Relaxed point defects in GeSi3 (R-3m)

Each is one defect in a periodic cell, named by the atoms that it adds and removes. Nearby atoms may have rearranged, and its site needn't be the most stable one. Unless it was free, the lattice is the bulk crystal's, which may come from another functional.

One Ge vacancy (Ge11Si36, charge +2), relaxed in r2SCAN:
47
Lattice="7.772 -4.4872 3.1713 0 -8.9744 -3.1713 3.886 6.7308 -9.5138" pbc="T T T"
Si 3.864 0.16 -10.67
Si 6.02 -3.49 -10.646
Si 9.695 -3.346 -8.376
Si 5.824 3.328 -8.357
Si 5.75 -3.327 -8.323
Si 3.873 -0.07 -8.331
Ge 7.764 -0.008 -8.317
Ge 7.753 -4.478 -7.585
Ge 3.863 2.226 -7.55
Si 3.864 -4.475 -7.532
Si 5.809 -1.121 -7.517
Si 9.73 -1.132 -7.531
Si 7.771 2.258 -7.529
Si 5.811 -7.829 -5.168
Si 9.764 -7.813 -5.195
Si 3.882 -4.513 -5.172
Si 1.926 -1.114 -5.157
Si 5.846 -1.103 -5.159
Si 9.712 -1.104 -5.187
Si 7.76 2.245 -5.187
Si 1.95 -7.852 -5.115
Ge 7.764 -4.463 -5.136
Ge 3.876 2.227 -5.108
Si 3.893 -8.958 -4.378
Ge 7.772 -8.962 -4.418
Si 1.959 -5.623 -4.38
Si 5.802 -5.61 -4.36
Ge 3.889 -2.253 -4.385
Si 5.856 1.103 -4.351
Si 9.677 1.117 -4.386
Si 9.711 -5.618 -4.35
Si 7.764 -2.192 -4.343
Si 1.901 1.09 -4.336
Si 3.89 -8.967 -2.03
Ge 7.789 -8.948 -1.971
Si 1.945 -5.628 -2.036
Si 5.861 -5.594 -1.995
Ge 3.9 -2.258 -1.952
Si 7.785 -2.26 -1.984
Si 5.821 -10.099 -1.21
Ge 3.902 -6.725 -1.221
Si 7.773 -6.682 -1.168
Si 1.919 -3.399 -1.189
Si 5.88 -3.391 -1.17
Si 7.772 -6.772 1.212
Si 5.79 -3.346 1.214
Ge 7.745 -4.497 2.032

One Ge vacancy (Ge11Si36, charge -2, atomic moments summing to 0.9 μB), loosely relaxed in r2SCAN:
47
Lattice="7.772 -4.4872 3.1713 0 -8.9744 -3.1713 3.886 6.7308 -9.5138" pbc="T T T"
Si 5.694 -3.287 -10.909
Si 3.788 -0.238 -10.756
Si 5.756 -3.315 -8.479
Si 3.86 0.001 -8.397
Si 5.867 3.407 -8.357
Si 9.756 -3.367 -8.303
Ge 7.774 0.005 -8.306
Si 9.831 -7.662 -7.589
Si 3.874 -4.424 -7.552
Ge 7.721 -4.447 -7.624
Si 5.777 -1.123 -7.565
Ge 3.885 2.27 -7.594
Si 9.74 -1.135 -7.522
Si 7.782 2.285 -7.532
Si 5.821 -7.841 -5.177
Si 9.73 -7.808 -5.225
Si 3.88 -4.516 -5.174
Ge 7.773 -4.457 -5.164
Si 1.915 -1.103 -5.159
Si 5.853 -1.096 -5.186
Si 9.718 -0.985 -5.155
Si 7.786 2.233 -5.168
Ge 3.871 2.265 -5.143
Ge 7.792 -8.961 -4.389
Si 3.902 -8.947 -4.361
Si 5.817 -5.608 -4.352
Si 9.739 -5.606 -4.356
Ge 3.897 -2.247 -4.379
Si 7.798 -2.176 -4.364
Si 5.85 1.136 -4.375
Si 1.971 -5.662 -4.344
Si 1.917 1.112 -4.322
Si 3.88 -9.045 -2
Si 1.835 -5.696 -1.978
Si 5.845 -5.603 -1.976
Si 7.771 -2.267 -1.99
Si 1.928 1.079 -1.954
Ge 7.777 -8.989 -1.938
Ge 3.893 -2.274 -1.929
Si 5.805 -10.14 -1.157
Ge 3.861 -6.762 -1.235
Si 7.773 -6.713 -1.151
Si 1.901 -3.445 -1.203
Si 5.875 -3.394 -1.112
Si 7.781 -6.724 1.217
Si 5.922 -3.424 1.291
Ge 7.888 -4.576 2.391

One Ge vacancy (Ge11Si36, charge -4), loosely relaxed in r2SCAN:
47
Lattice="7.772 -4.4872 3.1713 0 -8.9744 -3.1713 3.886 6.7308 -9.5138" pbc="T T T"
Si 3.93 -0.347 -10.861
Si 5.54 -3.165 -10.835
Si 5.83 -3.356 -8.451
Si 3.899 -0.028 -8.464
Si 9.834 -3.418 -8.311
Ge 7.794 0.011 -8.295
Si 5.838 3.49 -8.309
Si 9.95 -7.738 -7.696
Ge 7.784 -4.5 -7.613
Si 3.899 -4.432 -7.565
Si 5.801 -1.146 -7.566
Ge 3.887 2.238 -7.62
Si 9.752 -1.176 -7.534
Si 7.743 2.307 -7.537
Si 9.745 -7.846 -5.305
Si 5.802 -7.847 -5.166
Si 3.885 -4.512 -5.185
Ge 7.791 -4.5 -5.16
Si 1.92 -1.103 -5.177
Si 5.858 -1.106 -5.188
Si 9.684 -1.049 -5.158
Ge 3.883 2.247 -5.161
Si 7.845 2.168 -5.163
Ge 7.799 -8.954 -4.388
Si 9.774 -5.641 -4.393
Ge 3.893 -2.238 -4.382
Si 7.786 -2.227 -4.364
Si 5.862 1.127 -4.37
Si 3.855 -8.918 -4.331
Si 1.98 -5.641 -4.332
Si 5.818 -5.616 -4.348
Si 1.925 1.114 -4.306
Si 3.819 -9.04 -1.956
Si 1.851 -5.612 -1.956
Si 5.849 -5.592 -1.97
Si 7.768 -2.271 -1.987
Ge 7.769 -8.981 -1.93
Ge 3.869 -2.232 -1.93
Si 1.86 1.086 -1.928
Si 5.778 -10.125 -1.171
Ge 3.857 -6.736 -1.23
Si 1.878 -3.372 -1.172
Si 7.779 -6.7 -1.134
Si 5.841 -3.366 -1.137
Si 5.878 -3.406 1.241
Si 7.748 -6.639 1.25
Ge 7.741 -4.479 2.543

One Ge vacancy (Ge11Si36, charge +1, atomic moments summing to 0.4 μB), loosely relaxed in r2SCAN:
47
Lattice="7.772 -4.4872 3.1713 0 -8.9744 -3.1713 3.886 6.7308 -9.5138" pbc="T T T"
Si 5.838 -3.415 -10.83
Si 3.796 0.038 -10.701
Si 5.735 -3.311 -8.43
Si 9.693 -3.319 -8.357
Si 5.851 3.332 -8.364
Si 3.863 -0.041 -8.343
Ge 7.759 -0.003 -8.318
Ge 7.723 -4.436 -7.612
Ge 3.881 2.234 -7.558
Si 9.661 -7.818 -7.525
Si 3.882 -4.457 -7.536
Si 5.793 -1.125 -7.543
Si 9.724 -1.117 -7.528
Si 7.786 2.262 -7.536
Si 5.822 -7.824 -5.173
Si 9.765 -7.797 -5.162
Si 3.89 -4.511 -5.17
Ge 7.766 -4.446 -5.158
Si 5.846 -1.101 -5.173
Si 9.728 -1.073 -5.179
Si 7.754 2.275 -5.191
Si 1.978 -7.861 -5.112
Si 1.928 -1.112 -5.147
Ge 3.88 2.242 -5.112
Si 3.921 -8.961 -4.375
Ge 7.777 -8.958 -4.409
Si 1.968 -5.632 -4.37
Si 5.816 -5.6 -4.357
Ge 3.898 -2.255 -4.367
Si 5.863 1.112 -4.36
Si 9.715 -5.595 -4.338
Si 7.772 -2.174 -4.343
Si 1.909 1.094 -4.327
Si 3.883 -9.004 -2.029
Ge 7.789 -8.957 -1.957
Si 1.905 -5.675 -2.021
Si 5.853 -5.602 -1.988
Si 7.785 -2.26 -1.979
Ge 3.902 -2.279 -1.928
Si 5.813 -10.108 -1.195
Ge 3.887 -6.75 -1.23
Si 7.773 -6.687 -1.158
Si 1.919 -3.445 -1.195
Si 5.894 -3.403 -1.133
Si 7.787 -6.786 1.216
Si 5.859 -3.378 1.271
Ge 7.84 -4.555 2.156

One Ge vacancy (Ge11Si36, charge -1, atomic moments summing to 1.3 μB), loosely relaxed in r2SCAN:
47
Lattice="7.772 -4.4872 3.1713 0 -8.9744 -3.1713 3.886 6.7308 -9.5138" pbc="T T T"
Si 5.773 -3.331 -10.779
Si 3.888 -0.081 -10.79
Si 9.749 -3.369 -8.357
Si 5.785 -3.337 -8.396
Si 3.889 -0.057 -8.403
Ge 7.777 -0.001 -8.309
Si 5.834 3.391 -8.345
Ge 7.759 -4.477 -7.603
Ge 3.879 2.217 -7.587
Si 3.886 -4.459 -7.548
Si 5.804 -1.135 -7.536
Si 9.748 -1.145 -7.537
Si 7.766 2.283 -7.538
Si 5.808 -7.84 -5.168
Si 9.758 -7.828 -5.232
Si 3.885 -4.513 -5.179
Ge 7.778 -4.474 -5.155
Si 1.92 -1.109 -5.166
Si 5.846 -1.109 -5.166
Si 9.705 -1.094 -5.179
Si 7.785 2.221 -5.183
Si 1.895 -7.879 -5.099
Ge 3.875 2.23 -5.133
Ge 7.788 -8.958 -4.405
Si 3.876 -8.94 -4.364
Si 1.966 -5.633 -4.369
Si 5.815 -5.612 -4.363
Si 9.742 -5.624 -4.37
Ge 3.886 -2.25 -4.376
Si 7.777 -2.204 -4.353
Si 5.859 1.114 -4.36
Si 9.776 1.16 -4.448
Si 1.905 1.099 -4.314
Si 3.865 -8.997 -2.007
Ge 7.775 -8.954 -1.951
Si 1.915 -5.615 -2.012
Si 5.86 -5.59 -1.994
Si 7.773 -2.267 -1.985
Ge 3.888 -2.255 -1.933
Si 5.797 -10.113 -1.199
Ge 3.89 -6.727 -1.23
Si 1.895 -3.391 -1.188
Si 7.773 -6.681 -1.138
Si 5.867 -3.385 -1.14
Si 7.767 -6.68 1.248
Si 5.861 -3.385 1.245
Ge 7.76 -4.482 2.392

One Ge vacancy (Ge11Si36, charge -3, atomic moments summing to 0.5 μB), loosely relaxed in r2SCAN:
47
Lattice="7.772 -4.4872 3.1713 0 -8.9744 -3.1713 3.886 6.7308 -9.5138" pbc="T T T"
Si 5.634 -3.133 -10.876
Si 3.925 -0.312 -10.747
Si 5.805 -3.317 -8.466
Si 3.896 0.017 -8.395
Si 9.828 -3.441 -8.3
Ge 7.789 0.01 -8.297
Si 5.833 3.506 -8.328
Si 9.867 -7.684 -7.742
Ge 7.759 -4.48 -7.625
Si 3.889 -4.413 -7.57
Si 5.796 -1.126 -7.551
Ge 3.878 2.287 -7.591
Si 9.742 -1.196 -7.544
Si 7.727 2.31 -7.547
Si 9.758 -7.802 -5.321
Si 5.812 -7.839 -5.17
Si 3.877 -4.515 -5.185
Ge 7.785 -4.475 -5.168
Si 1.921 -1.109 -5.171
Si 5.853 -1.106 -5.177
Si 9.687 -1.024 -5.178
Si 7.772 2.199 -5.182
Ge 3.858 2.265 -5.134
Ge 7.814 -8.947 -4.413
Si 5.818 -5.606 -4.357
Si 9.765 -5.612 -4.382
Ge 3.891 -2.249 -4.37
Si 7.79 -2.205 -4.359
Si 5.833 1.127 -4.368
Si 3.885 -8.932 -4.331
Si 1.977 -5.664 -4.325
Si 1.907 1.102 -4.289
Si 3.888 -9.034 -1.964
Ge 7.789 -8.997 -1.953
Si 5.856 -5.591 -1.98
Si 7.771 -2.27 -1.983
Si 1.862 -5.647 -1.949
Ge 3.876 -2.248 -1.918
Si 1.868 1.053 -1.895
Si 5.815 -10.15 -1.159
Ge 3.88 -6.741 -1.229
Si 7.778 -6.719 -1.165
Si 1.885 -3.401 -1.181
Si 5.859 -3.38 -1.124
Si 7.751 -6.724 1.205
Si 5.879 -3.43 1.268
Ge 7.742 -4.624 2.484

One Si vacancy (Ge12Si35, charge +2), relaxed in r2SCAN:
47
Lattice="7.772 -4.4872 3.1713 0 -8.9744 -3.1713 3.886 6.7308 -9.5138" pbc="T T T"
Ge 3.887 -2.247 -11.475
Si 5.858 -3.371 -10.689
Si 3.931 0.027 -10.671
Si 9.757 -3.505 -8.397
Si 5.794 -3.354 -8.337
Si 3.886 -0.025 -8.323
Ge 7.671 0.067 -8.326
Si 5.85 3.381 -8.333
Ge 3.894 2.242 -7.593
Si 9.686 -7.82 -7.526
Si 3.876 -4.457 -7.526
Ge 7.751 -4.445 -7.519
Si 5.811 -1.165 -7.488
Si 7.795 2.303 -7.497
Si 5.803 -7.837 -5.169
Si 9.733 -7.846 -5.156
Si 3.891 -4.521 -5.164
Si 1.932 -1.112 -5.151
Si 7.767 2.244 -5.153
Ge 7.78 -4.483 -5.104
Si 5.835 -1.099 -5.14
Si 9.683 -1.084 -5.071
Ge 3.853 2.261 -5.129
Si 3.885 -8.958 -4.361
Ge 7.768 -8.972 -4.396
Si 1.974 -5.641 -4.353
Si 5.812 -5.623 -4.358
Ge 3.879 -2.254 -4.388
Si 7.753 -2.216 -4.367
Si 1.905 1.101 -4.361
Si 5.833 1.126 -4.359
Si 9.733 -5.627 -4.345
Si 3.888 -9.018 -2.007
Ge 7.8 -8.98 -1.97
Si 1.951 -5.614 -1.978
Si 5.874 -5.589 -2.001
Si 7.774 -2.258 -1.987
Ge 3.878 -2.237 -1.967
Si 1.971 1.111 -2.004
Si 5.825 -10.088 -1.215
Ge 3.955 -6.767 -1.231
Si 7.763 -6.725 -1.194
Si 1.935 -3.415 -1.164
Si 5.848 -3.377 -1.198
Si 7.842 -6.739 1.151
Si 5.817 -3.354 1.163
Ge 7.746 -4.498 1.965

One Si vacancy (Ge12Si35, charge -2, atomic moments summing to 0.9 μB), relaxed in r2SCAN:
47
Lattice="7.772 -4.4872 3.1713 0 -8.9744 -3.1713 3.886 6.7308 -9.5138" pbc="T T T"
Ge 3.883 -2.245 -11.489
Si 5.851 -3.381 -10.701
Si 3.872 0.042 -10.746
Si 3.891 0.005 -8.373
Si 7.779 -6.669 -8.333
Si 5.827 -3.307 -8.328
Si 9.856 -3.077 -8.325
Si 5.839 3.366 -8.34
Ge 8.048 -0.157 -8.013
Ge 3.784 2.306 -7.66
Ge 7.867 -4.361 -7.593
Si 3.896 -4.449 -7.542
Si 5.834 -1.068 -7.541
Si 7.74 2.214 -7.524
Si 9.572 -1.013 -5.369
Si 5.795 -7.84 -5.175
Si 9.739 -7.816 -5.178
Si 3.882 -4.529 -5.17
Ge 7.767 -4.441 -5.153
Si 1.908 -1.113 -5.17
Si 5.822 -1.101 -5.176
Ge 3.864 2.26 -5.188
Ge 7.78 -8.977 -4.399
Si 5.818 -5.619 -4.352
Si 9.733 -5.589 -4.368
Ge 3.871 -2.244 -4.38
Si 7.767 -2.17 -4.365
Si 1.917 1.111 -4.354
Si 5.848 1.142 -4.377
Si 9.672 1.126 -4.368
Si 3.877 -8.961 -4.338
Si 1.965 -5.652 -4.326
Si 3.919 -9.006 -1.962
Ge 7.768 -8.994 -1.968
Si 5.859 -5.642 -1.975
Si 7.76 -2.274 -2.003
Si 1.928 1.089 -1.983
Si 1.985 -5.644 -1.938
Ge 3.886 -2.268 -1.942
Si 7.787 -6.736 -1.153
Si 1.903 -3.398 -1.194
Si 5.854 -3.412 -1.166
Si 5.831 -10.15 -1.149
Ge 3.944 -6.775 -1.045
Si 7.621 -6.996 1.196
Si 5.793 -3.398 1.206
Ge 7.733 -4.643 1.926

One Si vacancy (Ge12Si35, charge -4), loosely relaxed in r2SCAN:
47
Lattice="7.772 -4.4872 3.1713 0 -8.9744 -3.1713 3.886 6.7308 -9.5138" pbc="T T T"
Ge 3.868 -2.206 -11.464
Si 5.839 -3.398 -10.713
Si 3.784 0.103 -10.732
Si 3.945 -0.022 -8.352
Si 5.823 -3.338 -8.335
Si 5.879 3.334 -8.338
Si 9.7 -2.987 -8.237
Ge 8.367 -0.355 -8.061
Ge 7.841 -4.453 -7.612
Si 5.952 -1.082 -7.592
Si 7.789 2.108 -7.574
Ge 3.811 2.289 -7.633
Si 3.891 -4.462 -7.535
Si 9.671 -1.08 -5.508
Si 1.934 -7.845 -5.15
Si 5.805 -7.835 -5.178
Si 9.736 -7.834 -5.186
Si 3.878 -4.513 -5.164
Ge 7.784 -4.463 -5.159
Si 1.895 -1.113 -5.16
Si 5.871 -1.116 -5.211
Ge 3.885 2.247 -5.178
Si 7.796 2.23 -5.194
Ge 7.772 -8.972 -4.371
Si 3.878 -8.946 -4.352
Si 9.761 -5.606 -4.359
Ge 3.893 -2.227 -4.393
Si 7.845 -2.166 -4.391
Si 9.695 1.037 -4.393
Si 1.92 1.12 -4.351
Si 5.862 1.113 -4.382
Si 1.952 -5.624 -4.324
Si 5.817 -5.61 -4.348
Si 3.886 -8.979 -1.98
Si 5.818 -5.626 -1.972
Ge 3.843 -2.257 -1.95
Si 7.757 -2.268 -2.015
Ge 7.742 -8.96 -1.922
Si 1.922 -5.601 -1.946
Si 5.835 -3.383 -1.166
Si 1.8 -3.337 -1.204
Si 5.784 -10.111 -1.098
Si 7.754 -6.694 -1.082
Ge 3.871 -6.746 -1.045
Si 5.784 -3.353 1.213
Si 7.451 -6.901 1.294
Ge 7.748 -4.566 1.94

One Si vacancy (Ge12Si35, charge +1, atomic moments summing to 0.4 μB), relaxed in r2SCAN:
47
Lattice="7.772 -4.4872 3.1713 0 -8.9744 -3.1713 3.886 6.7308 -9.5138" pbc="T T T"
Ge 3.897 -2.274 -11.47
Si 5.862 -3.394 -10.68
Si 3.934 -0.005 -10.687
Si 9.799 -3.486 -8.401
Si 7.748 -6.694 -8.313
Si 5.798 -3.318 -8.324
Si 3.887 0.006 -8.336
Si 5.828 3.361 -8.317
Ge 7.915 -0.067 -8.019
Ge 3.767 2.312 -7.696
Si 9.659 -7.821 -7.54
Si 3.874 -4.44 -7.533
Ge 7.768 -4.414 -7.533
Si 5.813 -1.109 -7.487
Si 7.762 2.265 -7.486
Si 9.522 -0.987 -5.346
Si 5.792 -7.831 -5.186
Si 9.724 -7.833 -5.177
Si 3.883 -4.524 -5.165
Si 1.929 -1.103 -5.175
Ge 3.824 2.29 -5.206
Ge 7.769 -4.457 -5.11
Si 5.793 -1.096 -5.141
Ge 7.764 -8.969 -4.393
Si 5.806 -5.623 -4.352
Si 9.734 -5.609 -4.373
Ge 3.859 -2.253 -4.381
Si 7.731 -2.181 -4.38
Si 1.904 1.114 -4.371
Si 5.801 1.147 -4.388
Si 3.888 -8.954 -4.332
Si 1.994 -5.657 -4.313
Si 3.899 -9.016 -1.963
Ge 7.802 -9.012 -1.958
Si 5.851 -5.619 -1.983
Si 7.767 -2.252 -2.01
Ge 3.892 -2.242 -1.953
Si 1.974 1.108 -2.005
Si 1.999 -5.667 -1.925
Si 5.827 -10.136 -1.213
Si 7.774 -6.735 -1.235
Si 5.861 -3.399 -1.201
Si 1.972 -3.447 -1.147
Ge 3.988 -6.801 -1.044
Si 7.968 -6.716 1.094
Si 5.788 -3.383 1.159
Ge 7.742 -4.508 1.961

One Si vacancy (Ge12Si35, charge -1, atomic moments summing to 0.5 μB), loosely relaxed in r2SCAN:
47
Lattice="7.772 -4.4872 3.1713 0 -8.9744 -3.1713 3.886 6.7308 -9.5138" pbc="T T T"
Ge 3.878 -2.275 -11.508
Si 5.855 -3.376 -10.692
Si 3.933 0.003 -10.731
Si 3.916 0.003 -8.363
Si 7.783 -6.609 -8.311
Si 5.839 -3.291 -8.321
Si 9.985 -3.061 -8.319
Si 5.8 3.379 -8.349
Ge 8.062 -0.06 -7.948
Ge 3.737 2.318 -7.701
Ge 7.905 -4.279 -7.565
Si 3.899 -4.436 -7.539
Si 5.869 -1.064 -7.5
Si 7.727 2.289 -7.495
Si 9.476 -1.02 -5.399
Si 5.791 -7.832 -5.182
Si 9.739 -7.826 -5.197
Si 3.878 -4.535 -5.17
Si 1.914 -1.12 -5.169
Ge 3.829 2.283 -5.208
Ge 7.784 -4.444 -5.135
Si 5.81 -1.083 -5.142
Ge 7.781 -8.978 -4.415
Si 5.818 -5.616 -4.358
Si 9.752 -5.605 -4.372
Ge 3.864 -2.247 -4.375
Si 1.905 1.102 -4.357
Si 9.655 1.126 -4.389
Si 5.834 1.184 -4.386
Si 3.885 -8.968 -4.333
Si 1.979 -5.699 -4.323
Si 7.727 -2.186 -4.342
Si 3.929 -9.02 -1.955
Ge 7.81 -9.007 -1.994
Si 5.87 -5.623 -1.981
Si 7.747 -2.274 -1.991
Si 1.913 1.028 -1.989
Si 2.03 -5.678 -1.925
Ge 3.843 -2.27 -1.94
Si 5.87 -10.12 -1.151
Si 7.784 -6.753 -1.206
Si 1.866 -3.435 -1.199
Si 5.825 -3.395 -1.161
Ge 4.005 -6.797 -1.02
Si 7.556 -7.096 1.119
Si 5.792 -3.379 1.215
Ge 7.682 -4.714 1.912

One Si vacancy (Ge12Si35, charge -3, atomic moments summing to 0.5 μB), loosely relaxed in r2SCAN:
47
Lattice="7.772 -4.4872 3.1713 0 -8.9744 -3.1713 3.886 6.7308 -9.5138" pbc="T T T"
Ge 3.882 -2.193 -11.466
Si 3.792 0.111 -10.751
Si 5.841 -3.393 -10.707
Si 3.887 0.011 -8.373
Si 5.808 -3.339 -8.332
Si 9.706 -3.021 -8.331
Si 5.889 3.336 -8.326
Ge 8.136 -0.341 -8.047
Ge 7.835 -4.431 -7.621
Si 5.832 -1.092 -7.576
Ge 3.815 2.31 -7.645
Si 3.882 -4.465 -7.535
Si 7.781 2.118 -7.549
Si 9.677 -0.976 -5.467
Si 1.943 -7.847 -5.155
Si 5.801 -7.834 -5.18
Si 9.734 -7.813 -5.163
Si 3.883 -4.522 -5.161
Ge 7.768 -4.437 -5.169
Si 5.842 -1.116 -5.205
Ge 3.881 2.246 -5.181
Si 7.791 2.248 -5.179
Si 1.891 -1.116 -5.149
Si 3.879 -8.953 -4.352
Ge 7.774 -8.97 -4.381
Si 9.728 -5.583 -4.353
Ge 3.882 -2.238 -4.387
Si 7.835 -2.14 -4.415
Si 1.92 1.119 -4.356
Si 5.86 1.114 -4.385
Si 9.699 1.111 -4.357
Si 1.957 -5.627 -4.319
Si 5.823 -5.614 -4.345
Si 3.899 -9.004 -1.982
Si 5.843 -5.65 -1.963
Si 7.771 -2.265 -2.03
Ge 7.745 -8.978 -1.935
Si 1.941 -5.609 -1.935
Ge 3.897 -2.262 -1.949
Si 5.795 -10.159 -1.15
Si 1.903 -3.36 -1.182
Si 5.866 -3.409 -1.177
Ge 3.895 -6.776 -1.061
Si 7.765 -6.726 -1.063
Si 5.799 -3.404 1.201
Si 7.59 -6.936 1.334
Ge 7.768 -4.582 1.947

One interstitial Ge atom (Ge13Si36, charge +2), loosely relaxed in r2SCAN:
49
Lattice="7.772 -4.4872 3.1713 0 -8.9744 -3.1713 3.886 6.7308 -9.5138" pbc="T T T"
Ge 3.983 -2.191 -11.394
Si 5.922 -3.361 -10.642
Si 3.938 0.076 -10.641
Si 7.762 -6.731 -8.269
Si 9.766 -3.433 -8.34
Si 5.845 -3.34 -8.291
Si 3.908 -0.007 -8.292
Ge 7.741 -0.019 -8.321
Si 5.795 3.437 -8.343
Si 3.941 -4.451 -7.471
Ge 7.799 -4.47 -7.5
Si 9.746 -1.228 -7.529
Si 5.807 -1.134 -7.477
Ge 3.908 2.251 -7.512
Si 7.695 2.324 -7.527
Si 9.722 -7.85 -7.38
Ge 9.813 1.168 -6.734
Si 2.151 -7.731 -5.183
Si 5.879 -7.818 -5.132
Si 3.948 -4.475 -5.119
Ge 7.808 -4.478 -5.079
Si 1.969 -1.084 -5.112
Si 5.874 -1.098 -5.127
Si 9.708 -1.142 -5.099
Ge 3.932 2.273 -5.089
Si 9.788 -7.817 -5.021
Ge 3.925 -2.219 -4.351
Ge 7.82 -8.959 -4.34
Si 3.97 -8.931 -4.326
Si 2.024 -5.559 -4.317
Si 5.846 -5.607 -4.325
Si 9.767 -5.588 -4.294
Si 7.771 -2.217 -4.31
Si 1.971 1.141 -4.34
Si 5.863 1.1 -4.314
Si 3.931 -8.984 -1.972
Si 1.965 -5.572 -1.966
Si 5.884 -5.583 -1.977
Si 7.815 -2.243 -1.951
Ge 7.824 -8.953 -1.92
Ge 3.938 -2.211 -1.932
Si 5.852 -10.084 -1.163
Ge 3.923 -6.715 -1.225
Si 7.8 -6.676 -1.186
Si 1.984 -3.353 -1.168
Si 5.89 -3.373 -1.183
Si 7.84 -6.766 1.166
Si 5.832 -3.303 1.168
Ge 7.97 -4.377 1.919

One interstitial Ge atom (Ge13Si36, charge +4), relaxed in r2SCAN:
49
Lattice="7.772 -4.4872 3.1713 0 -8.9744 -3.1713 3.886 6.7308 -9.5138" pbc="T T T"
Ge 3.851 -2.248 -11.48
Si 3.85 0.005 -10.671
Si 5.832 -3.279 -10.639
Si 5.806 -3.365 -8.305
Si 9.717 -3.385 -8.347
Si 3.856 -0.035 -8.323
Si 7.739 -6.762 -8.191
Si 5.731 3.465 -8.23
Ge 7.797 -0.138 -8.137
Si 9.693 -7.869 -7.499
Si 3.875 -4.458 -7.539
Ge 7.763 -4.48 -7.532
Si 5.724 -1.161 -7.474
Si 9.834 -1.204 -7.474
Ge 3.825 2.202 -7.51
Si 7.844 2.357 -7.372
Si 9.733 -7.841 -5.151
Si 3.917 -4.501 -5.196
Si 1.939 -1.098 -5.179
Si 5.818 -7.849 -5.142
Ge 7.778 -4.486 -5.112
Si 5.858 -1.104 -5.122
Si 9.668 -1.101 -5.131
Ge 3.883 2.249 -5.093
Si 1.988 -5.606 -4.49
Ge 7.778 -8.98 -4.404
Si 3.885 -8.939 -4.376
Si 5.812 -5.624 -4.393
Si 9.719 -5.635 -4.357
Ge 3.872 -2.255 -4.42
Si 1.92 1.103 -4.369
Si 7.76 -2.236 -4.343
Si 5.815 1.097 -4.315
Si 1.828 -5.643 -2.137
Si 3.896 -9.128 -2.041
Ge 7.775 -8.969 -1.988
Si 5.925 -5.553 -2.043
Si 7.792 -2.26 -1.991
Ge 3.958 -2.224 -2
Si 1.971 1.125 -2.017
Ge 4.004 -6.833 -1.387
Si 1.902 -3.24 -1.281
Si 5.849 -10.104 -1.175
Si 7.804 -6.716 -1.22
Si 5.878 -3.368 -1.193
Ge 2.945 -5.053 -0.008
Si 7.697 -6.693 1.125
Si 5.845 -3.334 1.156
Ge 7.789 -4.459 1.967

One interstitial Ge atom (Ge13Si36, charge -2), loosely relaxed in r2SCAN:
49
Lattice="7.772 -4.4872 3.1713 0 -8.9744 -3.1713 3.886 6.7308 -9.5138" pbc="T T T"
Ge 3.7 -2.094 -11.6
Si 3.854 0.067 -10.67
Si 7.075 -3.938 -10.476
Ge 4.535 -3.85 -10.237
Si 5.798 3.334 -8.371
Si 9.736 -3.32 -8.312
Si 3.823 -0.112 -8.33
Ge 7.752 0.01 -8.259
Si 5.818 -3.379 -8.247
Ge 3.797 2.17 -7.596
Si 3.871 -4.487 -7.48
Ge 7.799 -4.497 -7.502
Si 5.781 -1.138 -7.531
Si 9.699 -1.133 -7.51
Si 7.713 2.298 -7.516
Si 9.724 -7.869 -5.178
Si 1.926 -7.817 -5.184
Si 5.799 -7.814 -5.182
Si 5.803 -1.119 -5.171
Si 9.627 -1.094 -5.165
Si 7.662 2.22 -5.164
Si 3.85 -4.538 -5.12
Ge 7.78 -4.499 -5.067
Si 1.897 -1.106 -5.137
Ge 3.824 2.237 -5.147
Ge 7.75 -8.967 -4.381
Si 3.865 -8.906 -4.411
Ge 3.847 -2.261 -4.388
Si 7.729 -2.216 -4.352
Si 1.871 1.128 -4.368
Si 5.774 1.104 -4.37
Si 9.568 1.148 -4.385
Si 9.704 -5.681 -4.32
Si 1.958 -5.628 -4.311
Si 5.792 -5.609 -4.339
Si 3.991 -8.88 -2.086
Ge 7.807 -8.958 -1.953
Si 1.895 -5.582 -1.962
Si 5.818 -5.568 -1.983
Ge 3.847 -2.214 -1.967
Si 7.725 -2.247 -1.989
Si 5.826 -10.054 -1.173
Ge 3.868 -6.688 -1.173
Si 7.739 -6.695 -1.183
Si 1.875 -3.34 -1.21
Si 5.798 -3.343 -1.192
Si 7.718 -6.752 1.172
Si 5.721 -3.288 1.161
Ge 7.706 -4.456 1.867

One interstitial Ge atom (Ge13Si36, charge -1, atomic moments summing to 0.3 μB), loosely relaxed in r2SCAN:
49
Lattice="7.772 -4.4872 3.1713 0 -8.9744 -3.1713 3.886 6.7308 -9.5138" pbc="T T T"
Ge 3.673 -2.106 -11.593
Si 3.852 0.065 -10.681
Si 7.051 -3.91 -10.397
Ge 4.534 -3.893 -10.269
Si 5.791 3.301 -8.374
Si 9.72 -3.331 -8.334
Si 3.824 -0.105 -8.342
Ge 7.754 0.02 -8.272
Si 5.817 -3.368 -8.224
Ge 3.791 2.167 -7.585
Si 3.853 -4.477 -7.497
Ge 7.795 -4.502 -7.496
Si 5.784 -1.119 -7.534
Si 9.697 -1.134 -7.52
Si 7.731 2.311 -7.516
Si 9.707 -7.856 -5.18
Si 1.935 -7.818 -5.174
Si 5.791 -7.817 -5.175
Si 5.806 -1.112 -5.171
Si 9.631 -1.096 -5.171
Si 7.644 2.226 -5.168
Si 3.861 -4.529 -5.129
Ge 7.78 -4.494 -5.065
Si 1.903 -1.108 -5.137
Ge 3.816 2.239 -5.141
Ge 7.746 -8.965 -4.378
Si 3.868 -8.919 -4.4
Ge 3.854 -2.257 -4.384
Si 7.727 -2.214 -4.353
Si 1.864 1.127 -4.358
Si 5.762 1.108 -4.363
Si 9.545 1.148 -4.39
Si 9.706 -5.67 -4.318
Si 1.969 -5.621 -4.319
Si 5.794 -5.607 -4.341
Si 3.997 -8.88 -2.068
Ge 7.821 -8.955 -1.956
Si 1.897 -5.579 -1.967
Si 5.826 -5.573 -1.986
Ge 3.855 -2.22 -1.965
Si 7.724 -2.246 -1.991
Si 5.846 -10.06 -1.195
Ge 3.866 -6.685 -1.18
Si 7.746 -6.695 -1.186
Si 1.876 -3.34 -1.212
Si 5.806 -3.35 -1.198
Si 7.719 -6.752 1.17
Si 5.757 -3.303 1.156
Ge 7.723 -4.467 1.878
